Relaxed surfaces of CdLa2Se4 (I-42d)

Miller indices refer to the conventional cell with roughly a = 8.9 Å, c = 8.9 Å. A slab's termination, or an adsorbate's site, needn't be the most stable one. Unless it was free, the lattice is the bulk crystal's, which may come from another functional.

A (112) slab (6 Cd, 12 La and 24 Se atoms), relaxed in r2SCAN+rVV10 with the first 18 atoms held:
42
Lattice="7.8066 0 0 0 12.5037 0 0 0 26.5016" pbc="T T F"
Se 6.372 3.918 11.193
Se 2.469 5.46 11.193
Se 1.109 1.659 11.564
Se 5.012 7.719 11.564
Cd 3.311 3.126 12.517
Cd 7.214 6.252 12.517
Se 4.818 0.792 12.95
Se 0.915 8.586 12.95
La 5.935 10.101 13.02
La 2.031 11.781 13.02
La 7.093 2.403 13.886
La 3.19 6.975 13.886
Se 4.847 4.593 14.359
Se 0.944 4.785 14.359
Se 3.572 10.17 14.938
Se 7.475 11.712 14.938
Se 2.212 1.467 15.308
Se 6.116 7.911 15.308
Se 7.615 1.523 7.897
Se 3.712 7.855 7.897
Se 3.652 2.717 8.755
Se 7.555 6.661 8.755
Cd 1.787 0.422 9.156
Cd 5.69 8.956 9.156
La 0.886 3.866 9.323
La 4.789 5.512 9.323
La 5.661 0.916 10.059
La 1.758 8.462 10.059
Se 7.296 10.742 10.192
Se 3.393 11.139 10.192
Se 5.707 2.08 16.713
Se 1.804 7.298 16.713
La 3.268 3.92 16.833
La 7.171 5.457 16.833
Cd 0.474 9.655 16.772
Cd 4.377 12.226 16.772
La 0.417 0.66 17.556
La 4.32 8.717 17.556
Se 6.339 10.804 18.276
Se 2.436 11.078 18.276
Se 0.943 3.457 18.424
Se 4.846 5.921 18.424

A (112) slab (6 Cd, 12 La and 24 Se atoms), relaxed in r2SCAN+rVV10 with the first 16 atoms held:
42
Lattice="7.8066 0 0 0 12.5037 0 0 0 26.8721" pbc="T T F"
Se 6.372 3.918 11.564
Se 2.469 5.46 11.564
Se 1.109 1.659 11.935
Se 5.012 7.719 11.935
Cd 3.311 3.126 12.887
Cd 7.214 6.252 12.887
Se 4.818 0.792 13.321
Se 0.915 8.586 13.321
La 5.935 10.101 13.39
La 2.031 11.781 13.39
La 7.093 2.403 14.256
La 3.19 6.975 14.256
Se 4.847 4.593 14.73
Se 0.944 4.785 14.73
Se 3.572 10.17 15.308
Se 7.475 11.712 15.308
Se 4.646 12.039 7.756
Se 0.07 1.444 8.186
Se 3.619 7.907 8.305
Cd 2.443 0.581 8.47
Se 7.659 6.492 9.012
Se 3.798 2.952 9.168
Cd 5.096 9.858 9.165
La 0.97 3.814 9.674
La 4.907 5.687 9.683
La 5.783 0.803 10.157
La 1.623 8.414 10.38
Se 7.306 10.705 10.728
Se 3.524 10.796 11.223
Se 2.307 1.333 15.861
Cd 4.765 0.084 16.227
Se 6.164 7.769 16.603
La 3.378 3.735 17.069
Se 6.107 2.567 17.238
La 7.626 5.299 17.319
Se 2.517 6.656 17.366
Cd 7.476 9.842 17.398
La 3.864 9.237 17.977
La 0.43 0.678 18.083
Se 5.599 11.553 18.582
Se 1.531 10.595 19.032
Se 1.291 3.343 19.062

A (213) slab (10 Cd, 20 La and 40 Se atoms), relaxed in r2SCAN+rVV10 with the first 33 atoms held:
70
Lattice="7.8066 0 0 -2.7998 19.1256 0 0 0 29.5208" pbc="T T F"
La 2.031 1.588 12.162
La 7.093 4.823 12.399
Se 4.847 7.063 12.435
Se 0.944 7.252 12.397
La 3.135 19.067 12.49
Se 6.116 10.503 12.715
Se -1.885 17.567 12.719
Cd 4.414 15.194 12.751
Cd 0.511 12.128 13.363
Se 2.212 4.184 13.977
La 0.39 16.171 13.952
Se 7.475 1.896 14.056
Se 2.018 9.924 14.245
Se 3.572 0.384 14.358
La -0.768 8.452 14.609
La 4.293 11.687 14.847
Se -1.856 14.116 14.845
La 3.135 6.805 14.938
Se 2.047 13.927 14.882
Cd 4.414 2.932 15.198
Se 5.921 5.305 15.167
Se 3.316 17.367 15.163
Cd -2.289 18.992 15.81
La 0.39 3.909 16.399
Se -0.587 11.047 16.425
Se 4.676 8.76 16.504
Se -0.782 16.788 16.692
Se 0.772 7.248 16.805
La 4.238 15.316 17.057
Se 2.047 1.665 17.33
Se 5.95 1.854 17.292
La 1.493 18.551 17.295
La 0.335 13.669 17.386
Se 0.935 15.903 8.004
Se 4.786 14.553 8.923
Cd 2.571 17.601 9.07
Se 5.087 9.427 9.261
Se 4.587 19.074 9.69
Se 0.981 10.901 9.848
La 2.053 13.91 9.796
La -1.239 16.895 9.859
La 5.953 12.165 10.077
Se 0.706 19.099 10.347
Se 1.202 3.9 10.384
Cd -0.649 8.834 10.754
La 3.097 9.495 11.429
Cd 3.28 4.989 11.482
Se -0.383 14.153 11.672
Se 2.351 16.264 11.686
Se 4.926 2.934 11.903
Se 3.563 12.507 11.96
Se 3.391 5.229 17.743
Se 3.118 12.344 17.668
Cd 5.738 6.745 18.057
Cd 0.963 9.638 18.179
La 5.091 10.538 18.812
Se 4.463 18.073 18.885
Se 1.867 15.744 18.985
Se 7.023 4.546 19.214
Se -1.864 14.081 19.352
Cd -0.9 16.548 19.422
La 4.374 3.028 19.526
La 1.496 6.414 19.721
La 0.463 1.75 19.883
Se -0.944 8.409 19.892
Se 2.839 9.072 19.927
Se 0.131 18.861 20.289
La 2.668 17.762 21.029
Se 2.175 3.855 21.165
Se 5.97 1.374 21.603
